Relaxed point defects in CuLi7Si4Sr4O16 (P-4)

Each is one defect in a periodic cell, named by the atoms that it adds and removes. Nearby atoms may have rearranged, and its site needn't be the most stable one. Unless it was free, the lattice is the bulk crystal's, which may come from another functional.

Si in place of one O atom (Cu2Li14O31Si9Sr8, charge +1, atomic moments summing to 0.6 μB), loosely relaxed in r2SCAN:
64
Lattice="0 7.3262 -6.6839 7.3262 0 -6.6839 -7.3262 0 -6.6839" pbc="T T T"
O 0.464 5.504 -17.406
Li 0.007 3.697 -16.725
Li -0.014 7.285 -16.742
O -1.848 6.9 -16.091
Si -2.125 5.476 -15.311
Sr 1.914 5.476 -15.077
O -3.426 5.535 -14.332
O 0.553 1.793 -14.136
O 4.137 5.503 -14.045
Si -0.629 4.785 -13.783
Li -3.679 7.277 -13.487
Cu 0.005 0.004 -13.327
Cu -0.097 7.114 -13.204
O -1.787 3.446 -12.864
Li 0.476 3.107 -12.844
O 1.8 6.718 -12.761
O -5.435 6.77 -12.652
O 2.091 3.99 -12.317
Si -1.8 2.032 -11.846
Sr 5.463 5.548 -11.771
Si -5.516 5.463 -11.66
Sr 2 1.617 -11.589
Si 1.863 5.476 -11.65
Sr -1.925 5.62 -11.374
O -0.395 2.087 -11.024
O -3.102 2.07 -10.881
O 4.21 1.727 -10.698
O -4.207 5.527 -10.657
O 0.51 5.528 -10.71
O 3.179 5.721 -10.726
Li 3.488 3.724 -10.224
Li 0.076 3.7 -10.068
Li -3.663 0.097 -10.049
Li -3.69 3.675 -10.017
Li 3.664 0.026 -9.848
O 5.244 4.191 -9.647
O 1.79 0.501 -9.293
O -5.446 3.187 -9.34
O 1.808 3.18 -9.286
O -1.84 4.179 -9.277
O -1.812 6.849 -9.207
Si -5.44 1.84 -8.407
Sr -1.792 1.863 -8.357
Sr 5.523 1.92 -8.444
Sr 1.676 5.563 -8.414
Si 1.816 1.845 -8.335
Si -1.841 5.486 -8.284
O -4.107 1.809 -7.447
O 0.489 1.84 -7.361
O 3.174 1.836 -7.414
O -0.529 5.403 -7.313
Li 3.515 3.751 -6.81
Li 3.677 0.044 -6.744
Li -3.639 3.601 -6.642
Li 0.007 3.635 -6.607
O 5.442 0.685 -6.085
O -1.868 0.47 -5.979
O -1.853 3.143 -5.969
O 1.824 4.117 -5.899
Si -1.817 1.826 -5.007
Sr 1.859 1.8 -5.038
O -0.465 1.825 -4.082
Li 0.053 0.079 -3.312
O 1.88 0.543 -2.719

Si in place of one O atom (Cu2Li14O31Si9Sr8, charge +3, atomic moments summing to 0.5 μB), loosely relaxed in r2SCAN:
64
Lattice="0 7.3262 -6.6839 7.3262 0 -6.6839 -7.3262 0 -6.6839" pbc="T T T"
O 0.261 5.535 -16.925
Li 3.599 7.28 -16.714
Si -0.891 4.668 -15.881
O -1.98 7.101 -15.757
Sr 1.959 5.439 -14.921
O -0.686 5.447 -14.314
Si -2.024 6.47 -14.294
O 0.482 1.794 -14.146
O 4.208 5.459 -14.084
O -3.315 5.655 -13.797
Li 0.007 3.55 -13.394
Li -3.465 3.691 -13.421
Li -4.12 7.291 -13.089
O -1.777 3.211 -12.685
O 1.803 4.113 -12.681
O 1.915 6.761 -12.705
O -5.777 6.734 -12.337
Sr 5.484 5.542 -11.94
Sr 1.729 1.799 -11.698
Si -1.823 1.876 -11.719
Si 1.859 5.435 -11.71
Sr -1.831 5.431 -11.5
Si -5.718 5.431 -11.388
O 4.173 1.583 -10.972
O 3.241 5.463 -10.821
O -3.138 1.911 -10.747
O -0.507 1.85 -10.747
O 0.539 5.473 -10.746
O -4.299 5.448 -10.596
Li 3.612 3.618 -10.289
Li -3.724 3.666 -10.068
Li 0.07 7.277 -10.061
Li -3.636 0.008 -10.044
Li 0.06 3.635 -10.027
Li -0.018 0.211 -9.828
O 1.964 3.182 -9.48
O -1.852 4.218 -9.423
O 1.895 0.497 -9.269
O -5.358 3.093 -9.275
O -1.863 6.833 -9.347
Sr -1.943 2.09 -8.45
Si -5.455 1.745 -8.357
Sr 5.514 1.734 -8.412
Si 1.89 1.913 -8.449
Si -1.83 5.497 -8.41
Sr 1.838 5.464 -8.447
O 0.454 2.049 -7.643
O -0.469 5.405 -7.488
O 3.159 1.975 -7.403
O -4.205 1.673 -7.298
Cu -0.025 7.29 -6.886
Li 3.676 0.028 -6.802
Cu 0.358 0.308 -6.746
Li -0.053 3.613 -6.669
Li -3.731 3.538 -6.639
O -1.807 0.296 -6.351
O -1.869 3.06 -6.067
O 5.375 0.544 -5.996
O 1.319 4.027 -5.44
Si -1.821 1.686 -5.207
Sr 2.037 1.717 -5.048
O -0.456 1.557 -4.34
Li 0.439 3.168 -3.748
O 1.878 0.444 -2.677

Si in place of one O atom (Cu2Li14O31Si9Sr8, charge -1, atomic moments summing to 0.5 μB), loosely relaxed in r2SCAN:
64
Lattice="0 7.3262 -6.6839 7.3262 0 -6.6839 -7.3262 0 -6.6839" pbc="T T T"
Cu -0.012 7.325 -19.918
O 0.529 5.504 -17.42
Li 0.012 3.831 -16.492
Li -0.014 7.198 -16.522
O -2.077 6.859 -16.197
Si -2.112 5.508 -15.247
Sr 2.233 5.503 -15.2
O -3.37 5.487 -14.189
O 0.546 1.858 -14.102
Si -0.237 5.414 -14.135
O 4.258 5.482 -13.963
Li -3.678 3.701 -13.358
Li -3.702 7.295 -13.394
Li 0.2 3.389 -13.111
O -5.457 6.823 -12.657
O -1.827 3.182 -12.572
O 2.006 4.07 -12.451
O 2.123 6.877 -12.446
Si -5.486 5.477 -11.714
Sr -1.798 5.54 -11.65
Sr 5.461 5.486 -11.686
Sr 1.862 1.747 -11.612
Si -1.839 1.842 -11.633
Si 1.893 5.478 -11.606
O -4.111 5.494 -10.809
O -3.199 1.846 -10.732
O -0.501 1.83 -10.678
O 0.495 5.503 -10.721
O 4.135 1.891 -10.636
O 3.148 5.472 -10.567
Li -3.588 3.595 -10.084
Li 3.55 3.665 -10.079
Li -0.011 3.643 -9.996
O 5.278 4.157 -9.514
O -5.395 3.169 -9.351
O 1.94 0.538 -9.319
O 1.81 3.188 -9.324
O -1.871 4.135 -9.276
O -1.842 6.824 -9.243
Si -5.449 1.847 -8.379
Si 1.904 1.876 -8.363
Sr 1.754 5.524 -8.402
Sr -1.816 1.712 -8.3
Sr 5.547 1.95 -8.329
Si -1.801 5.465 -8.315
O -4.129 1.821 -7.411
O 0.568 1.947 -7.384
O 3.225 1.88 -7.397
O -0.456 5.384 -7.398
Cu 0.276 0.068 -6.906
Li 3.728 0.07 -6.642
Li -3.623 3.594 -6.614
Li 0.001 3.656 -6.637
O 1.821 4.142 -5.963
O 5.474 0.522 -5.938
O -1.814 3.141 -5.943
O -2.068 0.497 -5.827
Sr 1.794 1.872 -4.961
Si -1.879 1.848 -4.935
O -0.522 1.819 -4.005
Li 3.532 0.017 -3.473
Li -3.551 0.081 -3.389
Li -0.005 0.032 -3.329
O 1.81 0.522 -2.654

Si in place of one O atom (Cu2Li14O31Si9Sr8, charge -3, atomic moments summing to 0.5 μB), loosely relaxed in r2SCAN:
64
Lattice="0 7.3262 -6.6839 7.3262 0 -6.6839 -7.3262 0 -6.6839" pbc="T T T"
O 0.579 5.498 -17.386
Li 0.121 3.762 -16.625
Li -3.58 7.092 -16.479
O -1.475 6.803 -16.364
Si -1.493 5.391 -15.452
Sr 1.931 5.549 -15.144
O -0.163 4.647 -14.803
O 0.501 1.92 -14.12
Si -3.192 5.613 -14.149
O 4.126 5.45 -14.049
Cu -0.159 7.006 -13.48
Li 0.087 3.639 -13.313
Cu -0.008 0.129 -13.124
O 1.917 6.798 -12.73
O 1.847 4.132 -12.611
O -1.797 3.193 -12.488
O -5.567 6.862 -12.547
Sr 5.518 5.513 -11.817
Si -5.457 5.45 -11.673
Si 1.846 5.506 -11.722
Si -1.818 1.825 -11.607
Sr 1.946 1.918 -11.562
Sr -1.84 5.561 -11.579
O 0.508 5.513 -10.759
O 3.171 5.568 -10.793
O -3.159 1.751 -10.673
O -0.445 1.839 -10.711
O -4.131 5.449 -10.704
O 4.077 2.203 -10.312
Li 0.188 0.011 -10.192
Li -3.629 3.571 -10.038
Li -0.076 3.61 -9.988
O 5.58 4.196 -9.904
Li 3.68 4 -9.78
O -5.397 3.139 -9.417
O 1.894 0.571 -9.327
O 1.719 3.226 -9.297
O -1.871 4.109 -9.283
O -1.824 6.824 -9.18
Si -5.504 1.865 -8.403
Sr 1.559 5.557 -8.428
Sr -1.844 1.533 -8.264
Si 1.818 1.893 -8.344
Si -1.873 5.434 -8.314
Sr 5.491 2.237 -8.245
O -4.2 1.907 -7.415
O 0.473 1.918 -7.412
O 3.124 1.841 -7.342
O -0.572 5.306 -7.335
Li 3.688 0.041 -6.743
Li -3.674 3.641 -6.7
Li -0.08 3.56 -6.602
Li -3.919 0.239 -6.534
Li 3.508 3.523 -6.471
O 5.444 0.564 -5.991
O -1.951 3.05 -5.934
O 1.73 4.065 -5.857
O -2.623 0.526 -5.262
Sr 1.719 1.705 -4.984
Si -2.046 1.946 -4.724
O -0.584 1.804 -3.988
Li -3.509 0.132 -3.446
Li -0.131 0.096 -3.273
O 1.721 0.523 -2.655

Si in place of one Li atom (Cu2Li13O32Si9Sr8, charge +3), loosely relaxed in r2SCAN:
64
Lattice="0 7.3262 -6.6839 7.3262 0 -6.6839 -7.3262 0 -6.6839" pbc="T T T"
O 0.476 5.963 -17.497
O -1.367 6.852 -15.932
Si -1.703 5.393 -15.035
Sr 1.882 5.409 -14.912
O -3.093 5.544 -14.215
O 0.494 1.858 -14.099
O 4.169 5.448 -14.116
O -0.435 5.268 -14.049
Li 3.587 7.315 -13.437
Li 0.013 3.589 -13.305
O -5.262 6.893 -12.692
O 1.879 4.17 -12.628
O 1.857 6.835 -12.644
O -1.783 3.094 -12.528
Sr 1.924 1.885 -11.832
Sr 5.405 5.445 -11.83
Si -1.935 1.705 -11.707
Sr -1.795 5.467 -11.674
Si 1.851 5.496 -11.661
Si -5.391 5.623 -11.709
O -0.474 1.369 -10.812
O 4.129 1.796 -10.715
O 0.521 5.499 -10.709
O 3.198 5.535 -10.715
O -3.133 1.776 -10.619
O -4.192 5.553 -10.621
Li 3.663 3.665 -10.052
Li -3.509 7.294 -10.104
Si 0 0.002 -10.029
Li -3.662 3.665 -10.005
Li 0.034 3.819 -9.957
O 1.773 3.135 -9.438
O 5.554 4.193 -9.437
O -1.829 6.808 -9.351
O -5.533 3.2 -9.343
O -1.792 4.13 -9.343
O 1.367 0.479 -9.249
Sr 5.465 1.796 -8.384
Si -5.493 1.852 -8.399
Si 1.705 1.937 -8.35
Si -1.832 5.478 -8.399
Sr 1.86 5.533 -8.384
Sr -1.881 1.921 -8.228
O 3.094 1.785 -7.53
O -4.168 1.881 -7.431
O 0.436 2.06 -7.366
O -0.494 5.472 -7.414
Li -3.586 0.013 -6.754
Li -3.663 3.665 -6.688
Li 3.664 3.665 -6.688
Li -0.012 3.741 -6.621
Cu 0 0.002 -6.394
O 5.265 0.436 -6.007
O -1.857 0.495 -5.959
O -1.879 3.159 -5.945
O 1.784 4.234 -5.846
Si -1.85 1.834 -4.976
Sr 1.796 1.864 -4.99
O -0.52 1.831 -4.024
Li 3.51 0.035 -3.419
Li 0 0.002 -3.346
Li -0.033 3.51 -3.272
O 1.83 0.522 -2.667
Cu -0.001 0.002 -0.297

Si in place of one Li atom (Cu2Li13O32Si9Sr8, charge +2, atomic moments summing to 0.8 μB), loosely relaxed in r2SCAN:
64
Lattice="0 7.3262 -6.6839 7.3262 0 -6.6839 -7.3262 0 -6.6839" pbc="T T T"
O 0.498 5.977 -17.281
O -1.731 6.709 -16.115
Si -1.838 5.361 -15.087
Sr 1.926 5.382 -14.944
O -3.168 5.44 -14.15
O 0.486 1.865 -14.117
O -0.525 5.334 -14.104
O 4.189 5.459 -14.078
Li 3.631 7.325 -13.397
Li 0.014 3.626 -13.327
Li -3.662 3.664 -13.303
Li 3.663 3.665 -13.29
O 1.845 6.83 -12.713
O 1.83 4.167 -12.64
O -5.351 6.86 -12.65
O -1.637 3.11 -12.396
Sr 1.829 1.854 -11.772
Sr 5.497 5.476 -11.773
Sr -1.777 5.538 -11.69
Si 1.84 5.522 -11.704
Si -1.859 1.707 -11.607
Si -5.467 5.624 -11.607
O 4.126 1.797 -10.781
O 3.202 5.532 -10.782
O 0.515 5.552 -10.738
O -0.498 1.353 -10.597
O -3.162 1.794 -10.641
O -4.164 5.537 -10.641
Li -3.662 3.665 -10.07
Li 3.664 3.665 -10.096
Li 3.632 7.315 -10.07
Li 0.026 3.832 -9.991
Si 0 0.002 -9.646
O 1.732 0.62 -9.431
O 1.82 3.255 -9.392
O 5.507 4.074 -9.391
O -5.52 3.182 -9.345
O -1.803 4.147 -9.346
O -1.857 6.821 -9.338
Si -5.489 1.844 -8.393
Sr 5.483 1.779 -8.38
Si 1.839 1.968 -8.403
Si -1.836 5.485 -8.393
Sr 1.844 5.549 -8.381
Sr -1.925 1.948 -8.26
O 3.169 1.888 -7.467
O -4.188 1.869 -7.393
O 0.526 1.995 -7.419
O -0.485 5.464 -7.433
Cu 0 0.001 -7.205
Li -3.629 0.004 -6.712
Li -0.013 3.704 -6.643
O -1.843 0.5 -6.028
O 5.351 0.47 -5.965
O -1.831 3.163 -5.956
O 1.637 4.22 -5.713
Si -1.839 1.808 -5.019
Sr 1.779 1.792 -5.006
O -0.514 1.78 -4.053
Li -3.63 0.015 -3.386
Li 0.001 0.002 -3.32
Li -0.025 3.498 -3.306
O 1.858 0.509 -2.654
Cu 0 0.002 -0.216

Si in place of one Sr atom (Cu2Li14O32Si9Sr7, charge +2), loosely relaxed in r2SCAN:
64
Lattice="0 7.3262 -6.6839 7.3262 0 -6.6839 -7.3262 0 -6.6839" pbc="T T T"
O 0.103 5.255 -17.593
O -1.804 6.542 -16.405
Si -1.843 5.528 -15.064
Sr 1.866 5.508 -15.023
O 4.132 5.433 -14.291
O 0.552 2.064 -14.196
O -3.16 5.686 -14.16
O -0.51 5.548 -14.134
Li 3.795 7.175 -13.353
Li 0.047 3.694 -13.337
Li 3.72 3.822 -13.262
Cu 6.512 6.44 -12.761
O -1.841 3.265 -12.677
O 1.891 4.155 -12.656
O -5.82 6.786 -12.619
O 2.134 6.82 -12.574
Sr 1.767 1.788 -11.82
Si -1.833 1.936 -11.705
Si -5.668 5.44 -11.719
Si 2.081 5.456 -11.71
Sr -1.804 5.639 -11.7
O 3.686 5.298 -10.98
Si 5.481 5.048 -10.905
O -0.489 1.885 -10.775
O -3.16 1.896 -10.75
O 0.84 5.537 -10.652
O -4.389 5.58 -10.715
O 4.12 1.8 -10.611
Li -0.007 0.07 -10.186
Li -3.711 3.743 -10.148
Li 0.116 3.74 -10.078
Li 3.56 0.033 -9.96
Li 3.537 3.476 -9.952
Li -7.201 3.455 -9.94
O -1.84 4.185 -9.592
O -5.408 3.221 -9.432
O 5.488 4.159 -9.378
O -1.715 6.801 -9.368
O 1.729 0.52 -9.337
O 1.811 3.223 -9.284
Sr -1.839 1.966 -8.532
Si -1.847 5.412 -8.508
Si -5.416 1.93 -8.41
Si 1.818 1.857 -8.378
Sr 5.575 1.693 -8.258
Sr 1.75 5.587 -8.252
O 3.172 1.836 -7.454
O -0.551 5.153 -7.52
O 0.47 1.897 -7.383
O -4.088 1.959 -7.424
Cu -0.077 0.075 -7.001
Li -3.59 0.209 -6.767
Li 3.629 3.612 -6.694
Li 0.003 3.658 -6.538
O 5.407 0.588 -5.969
O -1.911 0.874 -6.027
O 1.833 4.125 -5.974
O -1.832 3.64 -5.28
Sr 1.858 1.776 -5.058
Si -1.853 1.96 -4.81
O -0.47 1.797 -3.971
Li 3.705 0.043 -3.572
Li 0.155 0.018 -3.326
O 1.965 0.539 -2.618

Si in place of one Sr atom (Cu2Li14O32Si9Sr7, charge +1, atomic moments summing to 0.8 μB), loosely relaxed in r2SCAN:
64
Lattice="0 7.3262 -6.6839 7.3262 0 -6.6839 -7.3262 0 -6.6839" pbc="T T T"
O 0.53 5.619 -17.572
Li 3.643 7.324 -16.599
O -1.903 6.979 -15.951
Sr 1.845 5.516 -15.122
Si -1.872 5.603 -15.117
O 4.125 5.459 -14.277
O 0.578 2.03 -14.193
O -3.177 5.414 -14.192
O -0.511 5.463 -14.214
Cu -0.013 7.317 -13.582
Li 3.578 3.743 -13.454
Li 0.027 3.684 -13.41
Li 3.783 7.215 -13.36
O -1.786 3.224 -12.693
O 1.807 4.145 -12.728
O -5.273 6.836 -12.73
O 2.061 6.813 -12.595
Cu 6.427 6.245 -12.275
Sr 1.768 1.75 -11.831
Si 1.913 5.435 -11.76
Si -1.802 1.892 -11.729
Si -5.371 5.546 -11.745
Sr -1.789 5.564 -11.706
Si 5.015 4.868 -11.224
O 3.385 5.201 -10.888
O -3.135 1.903 -10.782
O -0.47 1.857 -10.778
O -4.105 5.547 -10.711
O 0.665 5.516 -10.726
O 4.109 1.754 -10.506
Li -7.195 3.72 -10.175
Li -0.066 0.032 -10.059
Li -3.575 0.148 -10.111
Li -3.632 3.711 -10.099
Li 0.061 3.695 -10.079
Li 3.479 3.395 -9.767
O 5.458 4.367 -9.633
O -5.441 3.23 -9.475
O -1.777 4.182 -9.478
O 1.746 0.521 -9.296
O -1.676 6.825 -9.33
O 1.732 3.22 -9.224
Si -5.437 1.928 -8.464
Sr -1.778 1.953 -8.434
Si -1.804 5.451 -8.437
Sr 5.63 1.723 -8.257
Si 1.813 1.845 -8.335
Sr 1.746 5.617 -8.281
O 3.198 1.842 -7.454
O -4.085 1.953 -7.519
O -0.529 5.274 -7.415
O 0.5 1.872 -7.298
Li -3.618 0.105 -6.821
Li 3.687 3.648 -6.709
Li 0.131 3.724 -6.584
O 5.478 0.56 -6.021
O -1.969 0.707 -5.955
O 1.916 4.171 -5.953
O -2.178 3.443 -5.466
Sr 1.882 1.816 -5.05
Si -1.942 1.869 -4.818
O -0.507 1.918 -4.053
Li 0.1 0.036 -3.385
O 1.909 0.547 -2.694

Si in place of one Cu atom (CuLi14O32Si9Sr8, charge +3), loosely relaxed in r2SCAN:
64
Lattice="0 7.3262 -6.6839 7.3262 0 -6.6839 -7.3262 0 -6.6839" pbc="T T T"
O 0.41 5.405 -17.324
Li -0.024 7.311 -16.609
O -1.898 6.819 -16.002
Si -1.891 5.494 -15.035
Sr 1.796 5.509 -15.012
O 0.425 1.372 -14.148
O -0.531 5.436 -14.11
O -3.208 5.501 -14.04
O 4.198 5.605 -14.017
Li -3.564 7.317 -13.396
Cu -0.026 7.313 -13.391
Li 3.513 7.309 -13.395
Si 7.309 7.32 -13.367
Li -0.023 3.765 -13.348
O -1.741 3.098 -12.719
O 1.791 4.128 -12.697
O 1.856 6.802 -12.624
O -5.97 6.871 -12.582
Si -5.658 5.417 -11.654
Si 1.798 5.444 -11.7
Sr -1.826 5.496 -11.723
Si -1.714 1.884 -11.646
Sr 1.869 1.925 -11.567
Sr 5.409 5.379 -11.572
O -3.133 1.76 -10.869
O -4.239 5.526 -10.873
O 4.144 1.891 -10.75
O 3.139 5.413 -10.75
O 0.471 5.439 -10.733
O -0.456 1.907 -10.632
Li -0.023 7.313 -10.121
Li 3.67 7.296 -10.091
Li 7.287 3.627 -9.956
Li -3.688 3.668 -10.028
Li -0.012 3.683 -9.952
Li 3.642 3.653 -10.024
O -1.94 6.883 -9.425
O 1.859 0.48 -9.321
O 1.876 3.145 -9.298
O 5.411 4.154 -9.301
O -5.567 3.102 -9.181
O -1.8 4.206 -9.179
Sr 5.366 1.882 -8.482
Sr 1.91 5.419 -8.478
Si -5.453 1.684 -8.398
Si -1.913 5.628 -8.406
Sr -1.843 1.796 -8.332
Si 1.851 1.804 -8.35
O -0.464 5.959 -7.485
O 3.166 1.797 -7.353
O 0.49 1.855 -7.427
O -4.235 1.711 -7.33
Li -3.686 3.642 -6.712
Li 3.646 3.648 -6.655
Li -0.014 3.503 -6.643
O -1.832 3.174 -6.015
O 1.69 4.199 -6.038
O 5.941 0.434 -5.886
O -1.905 0.497 -5.938
Sr 1.792 1.801 -5.032
Si -1.843 1.858 -5.018
O -0.514 1.864 -4.054
Li -3.716 0 -3.419
O 1.889 0.421 -2.723

Si in place of one Cu atom (CuLi14O32Si9Sr8, charge +2, atomic moments summing to 0.6 μB), loosely relaxed in r2SCAN:
64
Lattice="0 7.3262 -6.6839 7.3262 0 -6.6839 -7.3262 0 -6.6839" pbc="T T T"
O 0.427 5.423 -17.359
Li -0.021 3.636 -16.663
Li -0.021 7.314 -16.657
O -1.871 6.816 -15.997
Si -1.882 5.483 -15.039
Sr 1.78 5.511 -15.024
O -0.529 5.416 -14.102
O -3.209 5.507 -14.061
O 0.55 1.684 -13.98
O 4.096 5.523 -14.025
Li 0 3.676 -13.357
Li 3.642 3.652 -13.362
Cu -0.022 7.314 -13.369
Li 3.522 7.301 -13.402
O -1.777 3.123 -12.712
O -5.984 6.848 -12.701
O 1.786 4.128 -12.646
O 1.846 6.808 -12.614
Si -1.715 1.843 -11.714
Si -5.654 5.458 -11.714
Sr -1.82 5.5 -11.708
Si 1.8 5.455 -11.677
Sr 1.853 1.87 -11.609
Sr 5.429 5.433 -11.609
O -3.135 1.682 -10.935
O -4.235 5.619 -10.934
O -0.471 1.878 -10.673
O 4.14 1.853 -10.727
O 3.142 5.449 -10.728
O 0.478 5.466 -10.698
Li 3.621 0.001 -10.059
Li -3.686 3.653 -10.062
Li 3.662 7.302 -10.059
Li -0.022 3.667 -9.979
Li 3.641 3.651 -10.037
Li -0.022 7.314 -9.984
O 1.827 0.486 -9.315
O 1.857 3.152 -9.314
O 5.424 4.151 -9.314
O -1.939 6.818 -9.322
O -5.497 3.152 -9.229
O -1.875 4.15 -9.23
Sr 5.4 1.872 -8.458
Sr 1.884 5.43 -8.458
Si 1.838 1.819 -8.355
Si -5.423 1.783 -8.343
Sr -1.822 1.791 -8.338
Si -1.947 5.519 -8.343
O 3.166 1.795 -7.378
O 0.487 1.886 -7.417
O -4.139 1.779 -7.341
O -0.593 5.614 -7.298
Si -0.021 7.314 -6.941
Li -3.564 0.002 -6.718
Li -0.043 3.627 -6.672
Li 3.642 3.651 -6.657
O 5.942 0.453 -6.016
O -1.831 3.174 -5.961
O 1.736 4.178 -6.028
O -1.889 0.495 -5.928
Si -1.843 1.848 -4.991
Sr 1.775 1.802 -5.024
O -0.521 1.837 -4.013
O 1.894 0.484 -2.638
